Relaxed structures: AlY on amorphous HfO2

The learned potential PET-MAD made the oxide and the electrode by melting and quenching. DFT then relaxed the atoms toward forces of 0.1 eV/Å.

A periodic stack of oxide and electrode (Al25Hf42O84Y24), relaxed in r2SCAN:
175
Lattice="10.5 0 0 0 10.5 0 0 0 25.8787" pbc="T T T"
O 8.622 2.851 0.017
O 10.441 9.95 0.075
Hf 5.349 0.391 0.163
Hf 4.013 5.929 0.283
O 7.301 9.847 0.491
O 1.053 2.259 0.925
Hf 7.018 6.843 0.877
O 0.413 7.675 1.112
O 0.412 4.754 1.379
O 4.76 9.533 1.381
O 3.407 4.42 1.574
O 5.636 5.748 1.643
O 2.065 10.131 1.613
O 6.064 1.39 1.841
O 3.357 7.103 1.813
O 8.984 0.724 1.922
O 8.624 6.401 2.087
Hf 0.11 9.574 2.163
Hf 1.816 3.508 2.343
Hf 7.075 9.953 2.545
Hf 0.329 6.355 2.64
O 6.631 7.985 2.555
Hf 3.458 9.015 2.788
O 8.931 8.871 3.091
Hf 4.091 5.648 3.297
Hf 4.983 1.924 3.445
O 2.983 2.114 3.36
O 1.987 5.321 3.491
O 1.192 8.148 3.518
O 5.285 3.886 3.623
O 0.333 0.415 3.685
Hf 9.19 1.675 3.768
O 0.417 3.099 3.845
O 5.298 10.301 3.785
Hf 8.02 7.229 3.933
O 4.12 7.598 4.177
O 7.739 0.454 4.256
O 8.149 3.346 4.265
O 9.712 6.025 4.368
O 2.724 10.087 4.446
O 6.549 6.004 4.736
Hf 1.674 1.408 4.866
O 5.769 1.97 5.308
O 6.934 8.47 5.266
Hf 6.506 4.02 5.37
Hf 9.884 4.25 5.386
O 4.14 5.382 5.389
Hf 1.546 8.721 5.511
Hf 6.296 10.435 5.707
O 10.03 1.783 5.753
Hf 5.259 7.349 5.827
O 10.152 8.902 6.002
O 2.429 2.826 6.189
O 1.484 0.19 6.512
O 8.256 4.531 6.509
O 0.723 4.886 6.603
O 4.874 9.246 6.614
Hf 2.713 4.872 6.694
O 2.304 7.283 6.67
Hf 9.871 0.076 6.999
O 7.827 0.267 7.007
Y 2.227 1.666 8.112
Al 5.324 3.451 8.152
Al 5.162 6.197 8.442
Al 4.705 9.569 8.486
Y 8.132 4.979 8.604
Y 7.213 0.979 8.947
Y 2.321 7.517 8.935
Al 3.316 4.504 9.483
Al 0.606 9.961 9.63
Al 10.021 1.968 9.669
Al 9.383 8.041 9.674
Y 4.439 1.61 10.344
Al 5.734 4.813 10.562
Y 6.347 7.977 10.657
Al 8.923 10.38 11.128
Y 0.972 4.389 11.253
Al 8.954 6.141 11.368
Al 3.627 9.189 11.512
Y 8.052 3.11 11.705
Al 3.59 6.31 11.749
Y 1.341 1.014 12.059
Y 0.945 7.962 12.374
Y 5.96 0.333 12.929
Al 6.91 5.744 13.038
Y 4.67 3.634 13.089
Y 8.347 8.47 13.497
Al 9.115 0.93 13.556
Al 9.691 5.461 13.79
Al 3.106 9.992 14.054
Al 0.017 2.969 14.294
Al 2.534 2.042 14.492
Y 2.223 5.293 14.576
Y 5.177 7.546 14.822
Y 7.456 3.33 15.034
Al 10.407 7.538 15.355
Al 7.628 0.263 15.565
Al 7.859 6.333 15.66
Y 0.461 0.159 15.849
Al 2.48 8.195 15.905
Y 4.783 0.998 16.27
Al 4.694 4.164 16.338
Al 2.237 3.077 16.859
Y 10.22 4.918 16.962
Y 8.146 8.611 17.529
Al 0.648 8.069 17.803
Y 8.414 1.912 18.038
Y 3.042 6.023 18.006
Y 6.636 5.484 18.332
O 4.663 0.842 18.56
Y 3.377 9.36 18.617
Hf 4.347 2.83 19.095
O 10.325 1.709 19.223
O 10.433 4.807 19.242
O 8.252 10.34 19.224
O 7.666 7.343 19.381
O 6.667 2.296 19.516
Hf 1.179 3.23 19.584
O 5.361 9.022 19.637
Hf 10.318 10.224 19.587
O 2.79 4.594 19.681
Hf 6.334 0.241 19.822
O 5.19 6.376 19.792
Hf 9.364 6.324 20.118
O 2.816 2.043 20.23
O 7.866 4.835 20.179
O 1.878 10.024 20.26
O 5.064 3.959 20.689
O 10.078 8.322 20.723
Hf 6.288 7.716 20.903
Hf 3.839 5.636 21.166
Hf 6.872 3.559 21.304
Hf 1.622 8.19 21.327
O 5.114 0.787 21.445
Hf 3.124 0.591 21.623
O 7.104 9.65 21.628
O 10.092 0.211 21.656
O 0.669 3.117 21.671
O 10.101 5.759 21.925
O 2.119 6.399 22.038
O 7.951 2.009 22.081
O 7.994 7.215 22.067
O 3.204 9.128 22.254
O 4.922 7.083 22.361
O 3.205 4.221 22.572
Hf 9.107 8.97 22.589
Hf 9.901 1.906 22.686
Hf 1.186 4.773 22.915
O 7.246 4.626 23.002
Hf 6.532 0.674 23.052
O 0.604 8.6 23.068
O 5.589 2.613 23.201
O 2.621 1.36 23.326
Hf 8.812 5.938 23.576
O 9.709 3.859 23.664
O 8.451 0.051 23.756
Hf 4.074 8.232 23.965
Hf 3.687 2.993 24.074
O 5.267 9.952 24.136
O 9.122 7.834 24.35
O 0.262 5.87 24.541
O 0.062 1.548 24.57
O 1.858 3.754 24.653
Hf 6.861 3.663 24.754
O 2.768 6.814 24.782
O 2.443 9.298 24.901
O 6.801 1.525 24.993
Hf 0.779 7.864 25.004
O 4.978 4.242 25.173
O 5.372 7.288 25.344
O 7.751 5.446 25.36
Hf 1.78 0.574 25.621
Hf 0.001 3.635 25.602
Hf 8.731 0.763 25.744
O 3.688 1.511 25.69

A periodic stack of oxide and electrode (Al25Hf42O84Y24), relaxed in r2SCAN:
175
Lattice="10.5 0 0 0 10.5 0 0 0 25.7975" pbc="T T T"
O 6.668 8.594 0.018
O 0.778 0.866 0.136
O 9.284 7.502 0.287
Hf 7.394 10.466 0.284
Hf 5.249 2.897 0.385
O 4.379 0.942 0.587
O 0.724 5.375 0.701
O 7.021 1.845 0.874
Hf 2.364 6.809 1.04
O 3.631 8.568 0.956
O 9.146 9.995 1.205
O 3.585 3.06 1.644
Hf 5.43 7.935 1.567
O 6.885 6.443 1.69
O 4.119 6.148 1.787
Hf 10.497 0.973 1.996
O 9.56 2.872 1.971
O 6.174 9.901 1.999
O 2.156 0.246 2.128
O 5.848 3.702 2.184
O 1.315 8.072 2.171
Hf 9.753 8.159 2.222
Hf 10.495 4.61 2.482
Hf 3.942 1.162 2.646
O 9.295 6.11 2.616
O 1.943 5.34 2.883
Hf 7.438 2.622 2.965
Hf 3.985 4.509 3.051
O 8.13 8.288 3.344
O 10.427 9.928 3.326
O 8.435 0.84 3.352
O 5.703 7.982 3.687
O 5.836 1.352 3.785
Hf 7.35 6.322 3.755
Hf 7.004 9.899 3.845
O 0.698 1.81 3.906
O 8.001 4.323 3.916
Hf 1.776 9.292 3.86
O 3.43 2.516 4.092
O 3.669 10.19 4.149
O 5.478 5.292 4.239
O 0.213 7.595 4.293
O 2.864 7.65 4.599
O 0.213 4.489 4.68
Hf 1.494 6.151 4.934
Hf 9.693 0.883 5.06
O 3.022 4.723 5.2
Hf 1.77 2.887 5.388
Hf 4.579 8.33 5.44
O 8.307 6.742 5.577
O 8.546 9.749 5.598
O 5.983 9.888 5.599
O 0.791 9.754 5.748
Hf 4.53 1.017 5.79
Hf 8.821 3.814 5.765
Hf 9.794 8.127 6.111
Hf 4.898 4.798 6.194
O 2.593 1.374 6.336
O 10.402 2.383 6.35
O 5.402 6.862 6.426
O 4.975 2.838 6.477
O 7.005 4.44 6.531
O 0.872 6.792 6.685
O 3.808 9.614 6.752
Y 7.257 10.099 7.475
Y 7.213 6.389 7.689
Y 1.994 10.153 7.667
Y 6.457 2.936 8.275
Y 10.006 2.337 8.643
Al 2.335 3.5 8.672
Y 1.151 6.308 8.804
Al 9.407 8.477 9.042
Al 4.252 5.377 9.085
Al 3.921 7.996 9.705
Al 8.817 4.892 9.833
Al 8.334 0.258 10.146
Al 1.98 1.456 10.338
Y 5.038 0.382 10.426
Al 3.834 3.299 10.838
Al 6.174 4.764 10.797
Y 6.923 8.002 10.939
Y 1.422 9.092 11.063
Al 8.146 2.798 11.39
Al 9.859 6.85 11.392
Y 0.677 4.063 11.713
Al 10.206 1.129 11.835
Y 3.801 6.095 12.339
Al 7.28 0.462 12.55
Y 7.757 5.446 13.152
Y 5.549 2.801 13.353
Y 2.219 1.206 13.548
Y 4.903 9.311 13.668
Y 9.399 9.255 13.724
Al 1.956 8.657 14.044
Y 9.341 2.638 14.48
Y 0.129 6.253 14.471
Al 1.891 4.04 14.707
Al 7.237 0.363 15.29
Al 5.824 5.094 15.342
Al 6.992 7.539 15.28
Al 4.661 1.075 15.691
Y 3.295 6.673 15.886
Al 0.248 0.477 16.144
Al 3.891 3.548 16.249
Al 2.835 9.944 16.26
Al 8.366 5.368 16.427
Al 0.778 8.322 16.503
Al 5.344 9.027 16.785
Y 6.651 2.799 17.102
Y 8.46 9.119 17.431
Y 0.888 3.81 17.645
Y 5.987 6.299 18.302
Hf 3.841 1.43 18.485
O 2.09 2.357 18.955
O 5.754 2.032 19.115
Y 2.713 8.546 19.225
O 9.742 2.682 19.285
O 7.734 9.88 19.321
O 0.116 5.057 19.446
Hf 7.97 1.445 19.628
Hf 8.648 4.611 19.597
O 4.141 10.226 19.611
O 5.196 4.688 19.899
O 4.765 7.59 19.923
O 1.158 10.182 19.923
O 2.437 6.15 19.951
O 7.51 6.344 19.954
Hf 5.897 9.4 20.075
Hf 0.687 1.619 20.205
O 9.797 7.55 20.72
O 7.675 3.239 20.834
Hf 4.099 5.976 20.94
O 9.426 0.684 21.047
O 6.563 0.69 21.141
Hf 5.5 2.917 21.082
Hf 0.716 6.061 21.094
Hf 0.008 9.319 21.357
O 3.8 1.996 21.455
O 1.769 8.022 21.519
O 9.179 5.233 21.78
Hf 8.014 7.117 21.797
O 6.318 8.424 21.879
O 1.104 2.069 22.067
O 4.242 4.317 22.235
O 8.766 9.117 22.444
O 1.622 4.932 22.516
O 6.623 5.515 22.666
Hf 7.775 0.741 22.792
O 4.153 6.959 22.829
O 6.508 2.572 22.956
Hf 2.785 2.881 22.984
Hf 8.007 3.995 23.039
O 0.665 9.85 23.198
O 9.079 2.275 23.301
O 0.25 7.067 23.431
Hf 2.325 7.897 23.533
Hf 4.953 5.219 23.949
O 7.887 7.461 23.917
Hf 5.68 8.497 23.867
Hf 0.337 1.35 23.998
O 2.525 1.161 24.123
O 6.473 10.414 24.111
O 3.783 9.214 24.152
O 0.993 3.257 24.388
Hf 9.746 8.615 24.401
O 8.988 0.095 24.548
Hf 0.599 5.169 24.466
O 9.02 4.993 24.602
O 4.008 3.564 24.662
O 2.512 6.251 24.821
O 5.481 6.795 25.098
O 6.477 4.422 25.159
O 1.377 8.643 25.284
Hf 7.585 6.281 25.565
Hf 2.7 10.342 25.699

A periodic stack of oxide and electrode (Al25Hf42O84Y24), relaxed in r2SCAN:
175
Lattice="10.5 0 0 0 10.5 0 0 0 25.4561" pbc="T T T"
Hf 1.143 4.658 0.017
Hf 2.577 10.378 0.047
Hf 4.693 3.878 0.123
O 6.272 0.885 0.168
O 9.859 5.823 0.494
Hf 6.209 9.494 0.719
O 10.386 3.269 0.75
Hf 0.326 7.868 0.765
O 7.228 5.563 1.11
O 1.912 6.407 1.058
O 4.55 6.014 1.238
Hf 9.954 1.232 1.252
O 7.567 8.015 1.286
O 9.876 9.61 1.277
O 8.054 2.463 1.4
O 2.622 3.896 1.526
O 3.574 0.623 1.584
Hf 8.829 4.348 1.556
O 2.046 9.107 1.564
O 5.066 2.914 1.826
O 5.108 8.53 2.189
O 1.136 1.442 2.479
O 7.083 10.295 2.451
Hf 6.498 1.719 2.57
Hf 6.312 6.803 2.562
O 10.215 7.534 2.716
Hf 3.059 2.285 2.76
Hf 3.088 5.655 2.858
Hf 8.842 9.211 3.011
Hf 3.495 9.498 3.037
O 9.272 0.772 3.183
O 9.621 4.295 3.257
O 2.674 7.606 3.447
O 4.769 0.86 3.622
O 7.115 5.41 3.831
O 4.763 6.268 3.935
O 3.902 3.808 3.977
O 7.601 7.885 4.038
O 1.486 5.465 4.069
O 6.735 2.735 4.32
Hf 0.422 0.931 4.377
Hf 0.899 7.577 4.394
O 2.205 10.341 4.422
O 1.67 2.707 4.507
O 10.23 9.337 4.595
Hf 5.63 4.533 4.919
O 4.53 8.969 4.883
Hf 10.469 4.285 5.011
Hf 5.381 0.213 5.5
O 9.774 2.307 5.473
Hf 8.097 6.528 5.505
O 10.17 6.42 5.572
O 7.296 0.607 5.94
O 8.535 4.536 5.866
Hf 2.868 3.409 6.004
Hf 4.222 7.268 6.009
O 4.131 1.703 6.054
Hf 7.875 2.607 6.145
O 3.873 5.169 6.142
O 6.171 6.265 6.19
O 2.179 7.67 6.171
Y 2.454 10.055 6.67
O 6.115 3.588 6.774
O 1.144 4.197 6.774
Y 1.1 6.274 7.713
Y 8.195 10.143 7.793
Al 4.942 9.404 8.126
Y 4.8 2.111 8.198
Y 6.148 5.379 8.289
Y 0.924 2.43 8.528
Al 8.676 7.128 8.623
Al 0.611 9.659 9.131
Al 3.407 4.558 9.52
Al 2.992 0.09 9.587
Al 7.995 2.125 9.592
Al 6.636 8.337 9.673
Al 9.431 4.607 9.824
Y 3.494 7.598 10.32
Al 0.115 7.414 10.463
Al 5.793 3.339 10.905
Y 5.586 0.265 11.026
Al 3.138 2.35 11.07
Y 8.941 10.025 11.186
Al 0.162 2.058 11.36
Y 7.271 6.144 11.368
Y 1.265 4.814 11.731
Al 4.246 5.259 12.133
Y 1.737 10.176 12.402
Y 8.442 3.194 12.924
Al 7.237 8.539 13.057
Y 9.916 7.325 13.482
Al 6.882 0.545 13.673
Y 4.578 2.581 13.841
Y 4.358 8.887 13.855
Al 1.269 2.576 13.953
Y 6.119 5.977 14.473
Al 0.014 4.772 14.798
Y 9.702 10.428 14.809
Y 2.803 5.591 14.91
Al 1.617 8.533 15.345
Al 2.637 0.706 15.506
Al 7.667 1.964 15.705
Al 7.124 8.715 15.678
Al 5.41 0.433 16.072
Al 8.238 4.605 16.106
Y 0.152 2.8 16.878
Y 4.289 8.232 17.144
Y 9.746 7.333 17.173
Y 5.613 3.452 17.272
Al 0.966 10.266 17.388
Al 6.75 6.366 17.488
Y 7.883 10.37 18.151
O 0.83 6.682 18.733
O 8.865 8.52 18.863
O 4.506 4.254 19.019
O 6.732 2.743 19.084
O 1.637 2.973 19.091
O 9.794 3.555 19.089
O 3.594 7.643 19.271
O 0.836 10.241 19.303
Hf 7.929 4.405 19.4
Hf 1.682 8.38 19.537
Hf 0.085 1.555 19.811
Hf 0.651 4.983 19.755
O 8.72 1.107 19.882
Hf 3.39 2.991 19.986
O 6.659 10.185 20.022
Hf 4.694 6.029 20.08
Hf 7.717 7.514 20.1
Hf 4.749 9.627 20.156
O 9.273 5.965 20.423
O 4.566 1.358 20.501
O 2.66 5.138 20.463
O 6.703 5.688 20.667
Hf 6.948 1.61 20.826
O 2.831 9.456 20.978
O 5.55 7.878 21.085
O 7.77 3.516 21.295
O 0.859 7.721 21.398
O 0.488 1.908 21.637
O 0.552 4.813 21.728
O 3.017 2.909 21.949
O 8.546 8.109 21.935
O 4.652 5.02 21.969
Hf 9.972 6.432 22.413
O 5.174 10.165 22.393
O 7.845 0.677 22.571
O 5.999 2.413 22.614
Hf 6.593 4.615 22.577
Hf 2.462 4.789 22.608
Hf 1.865 8.958 22.682
Hf 4.164 1.451 22.783
O 0.187 10.106 22.932
O 3.468 7.506 23.097
Hf 5.373 8.295 23.09
O 8.338 5.639 23.307
Hf 8.824 9.583 23.33
O 2.791 0.13 23.469
Hf 0.109 1.866 23.565
O 9.011 2.988 23.795
O 1.074 6.029 23.799
O 1.395 3.426 23.903
O 6.023 6.497 23.937
Hf 7.411 1.921 24.236
O 7.054 8.809 24.328
O 3.321 5.094 24.545
O 9.544 7.885 24.458
O 4.022 2.317 24.589
O 6.42 3.827 24.588
O 1.774 8.493 24.743
O 9.003 0.66 24.84
Hf 7.804 6.773 24.954
O 4.489 8.858 25.088
Hf 3.371 7.068 25.181
O 1.006 1.013 25.304

A periodic stack of oxide and electrode (Al25Hf42O84Y24), relaxed in r2SCAN:
175
Lattice="10.5 0 0 0 10.5 0 0 0 25.9385" pbc="T T T"
Hf 5.796 4.196 0.05
O 9.441 0.408 0.169
O 9.287 8.332 0.243
O 4.729 0.127 0.432
Hf 3.22 1.74 0.401
Hf 3.207 7.185 0.488
O 1.252 1.298 0.738
Hf 7.553 7.054 0.786
O 8.863 2.916 0.93
O 9.293 5.91 1.071
O 1.515 6.164 1.311
O 7.281 10.032 1.326
O 5.731 2.659 1.454
O 4.118 5.568 1.476
O 6.876 5.212 1.676
O 3.137 3.254 1.755
O 5.78 7.666 1.777
Hf 7.518 1.625 1.895
O 3.308 8.637 1.873
O 0.781 9.481 1.952
Hf 5.219 9.669 2.107
Hf 9.308 9.382 2.244
Hf 9.034 4.433 2.388
O 3.417 0.779 2.458
O 0.421 3.626 2.59
Hf 2.239 4.899 2.671
O 8.209 7.75 2.667
Hf 5.439 5.867 3.036
O 8.908 0.641 3.093
O 6.015 0.844 3.247
Hf 4.486 2.457 3.237
O 7.794 3.048 3.27
Hf 2.248 9.841 3.331
O 5.62 4.084 4.038
O 3.545 6.077 4.019
O 4.426 9.451 4.065
O 2.784 3.463 4.219
O 8.653 5.468 4.177
O 1.065 0.732 4.283
O 9.799 8.929 4.312
Hf 0.848 2.672 4.382
O 0.999 5.296 4.361
O 6.03 7.081 4.558
Hf 8.052 7.606 4.66
O 2.138 8.546 4.984
O 4.374 1.631 5.076
O 9.463 2.535 5.102
O 7.425 9.529 5.051
Hf 9.039 0.42 5.152
Hf 7.292 3.417 5.277
Hf 4.113 7.758 5.29
Hf 5.663 0.097 5.484
Hf 2.6 5.011 5.838
O 7.317 1.416 5.943
Hf 10.008 5.131 5.888
Hf 0.504 8.336 6.242
O 0.986 3.636 6.272
O 9.244 7.14 6.257
O 5.099 8.947 6.531
Al 4.347 2.666 6.609
O 8.138 4.601 6.591
O 1.148 6.393 6.699
O 10.019 10.089 6.698
O 3.912 6.38 6.754
Al 3.751 0.849 8.312
Y 1.515 2.874 8.3
Y 4.74 4.981 8.309
Y 6.696 1.819 8.382
Y 8.367 6.215 8.403
Y 5.044 8.414 8.681
Y 9.832 0.031 8.884
Y 1.544 6.308 8.973
Al 9.245 2.967 9.628
Y 2.195 9.63 10.226
Al 6.93 4.289 10.266
Al 7.41 9.505 10.302
Al 9.987 7.876 10.431
Al 4.938 0.312 10.498
Al 6.807 6.934 10.9
Al 3.974 6.642 11.041
Y 3.73 3.016 11.114
Al 0.476 1.567 11.444
Y 7.177 1.769 11.813
Y 9.52 5.097 11.764
Al 5.801 4.742 12.704
Y 5.366 8.993 12.76
Al 2.941 0.544 12.907
Y 9.032 9.243 13.018
Al 3.045 5.209 13.101
Y 1.762 7.939 13.077
Al 9.413 1.707 13.628
Al 7.319 6.726 13.669
Y 1.04 3.398 14.427
Al 9.87 6.391 14.371
Al 6.94 0.681 14.505
Al 0.922 0.242 14.716
Y 4.377 2.599 14.801
Y 7.716 3.967 14.895
Al 1.849 6.077 15.48
Y 4.814 6.329 15.455
Al 6.902 8.801 15.615
Y 3.787 9.692 15.831
Al 7.845 6.51 16.535
Y 9.245 1.566 16.625
Y 0.262 8.472 16.647
Al 9.987 5.126 16.685
Al 6.134 1.024 16.986
Al 1.775 1.137 17.169
Al 3 7.06 17.749
Y 1.998 4.222 17.956
Y 5.741 4.004 18.482
Y 5.901 7.855 18.468
O 9.097 1.081 18.668
O 0.049 8.776 18.922
Hf 0.107 0.166 19.562
O 3.584 3.983 19.645
Hf 0.21 6.853 19.557
O 7.721 3.727 19.694
O 3.982 7.841 19.727
O 0.597 4.769 19.753
Hf 7.66 1.729 19.967
O 5.604 2.103 20.032
O 5.781 5.729 20.049
Hf 3.611 5.931 20.412
O 8.749 7.074 20.421
O 6.243 9.023 20.363
Hf 3.773 2.23 20.735
O 8.752 10.196 20.725
O 3.324 0.205 20.794
O 9.82 2.133 20.922
Hf 7.595 5.313 20.941
O 1.625 7.104 20.948
Hf 4.346 9.026 21.273
Hf 0.511 3.74 21.381
Hf 7.759 8.604 21.571
O 0.649 10.437 21.551
O 7.379 1.426 22.033
O 2 2.381 22.108
O 9.428 4.757 22.087
O 2.1 4.994 22.249
O 4.18 6.81 22.264
O 4.413 3.358 22.356
Hf 9.435 0.792 22.461
O 6.946 4.104 22.466
O 7.248 6.771 22.465
Hf 2.175 0.438 22.784
O 2.832 8.973 22.789
O 5.739 8.885 22.863
O 4.376 0.832 22.975
Hf 1.919 7.072 22.959
Hf 5.989 2.282 23.234
O 8.593 9.552 23.262
O 0.088 7.08 23.673
O 9.313 2.459 23.781
Hf 5.709 6.906 23.773
Hf 3.115 4.115 23.856
Hf 8.432 4.383 23.864
O 0.426 0.547 24.014
Hf 4.739 9.94 24.441
O 6.509 0.553 24.518
O 4.734 5.262 24.579
O 2.253 5.886 24.715
O 7.007 3.168 24.812
O 2.738 0.138 24.881
O 4.279 7.973 24.941
O 4.448 2.808 25.024
O 1.895 2.977 24.979
O 10.159 4.533 25.02
O 7.215 5.72 25.06
O 6.779 8.219 25.175
Hf 7.951 9.831 25.151
Hf 10.425 2.47 25.503
Hf 0.246 6.456 25.591
O 1.573 8.165 25.577
Hf 0.873 10.018 25.792

A periodic stack of oxide and electrode (Al25Hf42O84Y24), relaxed in r2SCAN:
175
Lattice="10.5 0 0 0 10.5 0 0 0 26.3389" pbc="T T T"
Hf 4.964 10.281 0.04
Hf 6.453 4.223 0.127
Hf 1.539 1.476 0.189
O 8.29 5.409 0.251
Hf 8.018 1.163 0.511
Hf 0.251 8.775 0.493
O 9.886 2.08 0.975
O 9.161 9.972 1.208
O 1.417 10.259 1.183
O 7.302 7.599 1.39
O 6.797 2.63 1.457
O 1.769 7.86 1.498
O 10.286 4.826 1.566
O 2.564 5.373 1.584
O 6.654 10.434 1.615
O 9.809 7.408 1.797
O 4.178 9.92 1.86
O 6.371 5.077 1.976
O 1.744 2.358 2.122
Hf 8.365 5.825 2.302
Hf 10.368 3.132 2.641
Hf 1.049 6.277 2.622
Hf 8.2 8.877 2.654
Hf 2.532 9.23 2.898
O 4.588 1.996 2.987
Hf 6.168 3.479 3.263
O 8.42 3.993 3.323
Hf 5.522 0.226 3.36
Hf 2.944 2.987 3.665
O 1.35 4.367 3.775
O 7.576 6.962 3.795
O 1.835 7.579 3.994
O 1.5 10.405 3.994
O 7.056 9.658 4.135
O 6.883 1.783 4.2
O 4.429 4.251 4.212
O 9.996 6.17 4.151
O 9.535 8.962 4.243
O 4.203 9.462 4.39
O 10.11 2.429 4.545
O 6.751 4.338 5.228
O 2.144 2.199 5.261
Hf 8.224 5.932 5.384
Hf 0.557 0.751 5.51
Hf 8.197 2.661 5.522
Hf 0.474 7.778 5.539
Hf 0.797 4.114 5.808
Hf 8.228 9.385 5.818
O 8.882 0.783 6.022
O 9.26 4.368 6.187
Hf 4.926 4.701 6.196
O 4.417 6.632 6.306
Hf 4.359 8.648 6.303
O 8.841 7.525 6.432
O 2.816 4.323 6.533
O 0.791 6.015 6.456
O 2.297 8.189 6.598
O 6.37 8.809 6.619
O 0.043 9.527 6.6
O 7.838 2.637 7.527
Y 2.723 2.25 7.579
Y 2.571 6.191 7.751
Y 9.521 1.219 8.292
Y 1.675 9.444 8.342
Y 8.447 4.619 8.508
Y 7.145 7.851 8.502
Y 6.066 2.242 8.8
Al 5.358 5.421 9.425
Al 4.192 8.014 9.723
Al 10.383 7.159 9.924
Al 4.019 0.361 10.09
Al 1.393 1.184 10.349
Al 7.508 10.32 10.295
Y 0.183 4.146 10.633
Al 2.281 6.463 10.723
Al 10.117 9.713 10.708
Al 8.464 2.159 10.978
Y 3.399 3.435 11.017
Al 6.78 4.279 11.316
Al 5.671 9.064 11.662
Y 8.209 7.002 12.108
Y 2.417 9.236 12.287
Y 4.588 6.262 12.545
Y 5.695 1.593 12.567
Al 8.809 3.583 13.241
Y 1.047 2.015 13.324
Y 8.709 0.087 13.407
Y 1.156 5.829 13.503
Al 3.453 3.536 14.136
Al 3.581 0.667 14.591
Y 5.901 8.691 14.697
Al 9.52 7.891 14.817
Y 6.249 4.49 15.011
Al 3.009 7.762 15.084
Al 9.238 5.306 15.272
Al 6.261 1.012 15.491
Al 1.144 3.857 15.824
Y 0.99 10.143 15.85
Al 3.429 5.335 16.072
Y 9.059 2.297 16.198
Al 8.538 9.699 16.492
Al 7.584 7.132 16.716
Al 3.687 9.683 16.886
Y 0.807 6.69 17.142
Y 3.289 2.342 17.305
Al 6.395 2.635 17.469
Al 7.851 4.766 17.629
Y 6.281 10.22 18.346
O 0.977 6.28 19.328
Y 5.055 4.579 19.447
Hf 2.55 10.265 19.397
O 7.386 4.724 19.497
O 2.757 1.774 19.675
Hf 7.634 6.986 19.714
O 10.025 3.626 19.755
O 5.505 6.711 19.943
O 9.454 7.983 19.981
O 6.948 8.879 20.112
O 0.63 9.859 20.116
O 7.432 0.946 20.157
Hf 8.274 2.951 20.195
Hf 1.188 4.532 20.218
O 2.83 8.333 20.217
O 4.587 10.204 20.248
Hf 9.03 9.984 20.431
Hf 0.895 7.832 20.649
O 5.207 2.634 20.812
O 3.281 4.531 20.887
Hf 4.788 8.258 20.978
Hf 5.817 0.799 21.433
O 9.561 1.354 21.444
O 8.097 6.262 21.497
Hf 3.254 2.421 21.555
O 1.314 3.118 21.822
O 1.251 6.026 22.019
O 7.828 3.569 22.126
O 2.139 0.598 22.27
O 8.873 9.343 22.295
O 5.234 6.095 22.604
O 0.838 8.469 22.631
O 5.744 9.22 22.604
Hf 3.205 5.621 22.71
O 3.507 7.913 22.675
Hf 0.445 1.651 22.785
O 7.112 0.861 22.922
O 4.463 1.387 22.926
Hf 7.229 5.475 22.97
O 3.339 3.743 23.506
O 7.154 7.469 23.748
Hf 2.222 9.539 23.719
Hf 7.615 9.555 23.728
Hf 7.919 2.398 23.858
Hf 0.041 7.095 23.948
O 9.92 2.919 24.025
O 6.268 3.641 24.193
O 8.985 5.583 24.16
Hf 5.026 7.65 24.175
O 1.084 0.605 24.646
Hf 4.565 2.491 24.618
O 3.435 6.283 24.669
O 8.482 0.553 24.963
O 3.865 9.256 24.953
O 1.243 8.369 25.082
O 9.262 8.221 25.154
O 0.795 5.782 25.27
O 5.988 6.081 25.43
O 6.31 8.931 25.496
O 6.04 1.304 25.573
Hf 9.929 4.254 25.66
O 8.124 3.103 25.771
Hf 7.609 7.193 25.834
O 3.474 1.272 25.946
O 1.379 3.432 25.891
Hf 2.694 4.993 26.066
O 4.416 3.88 26.183
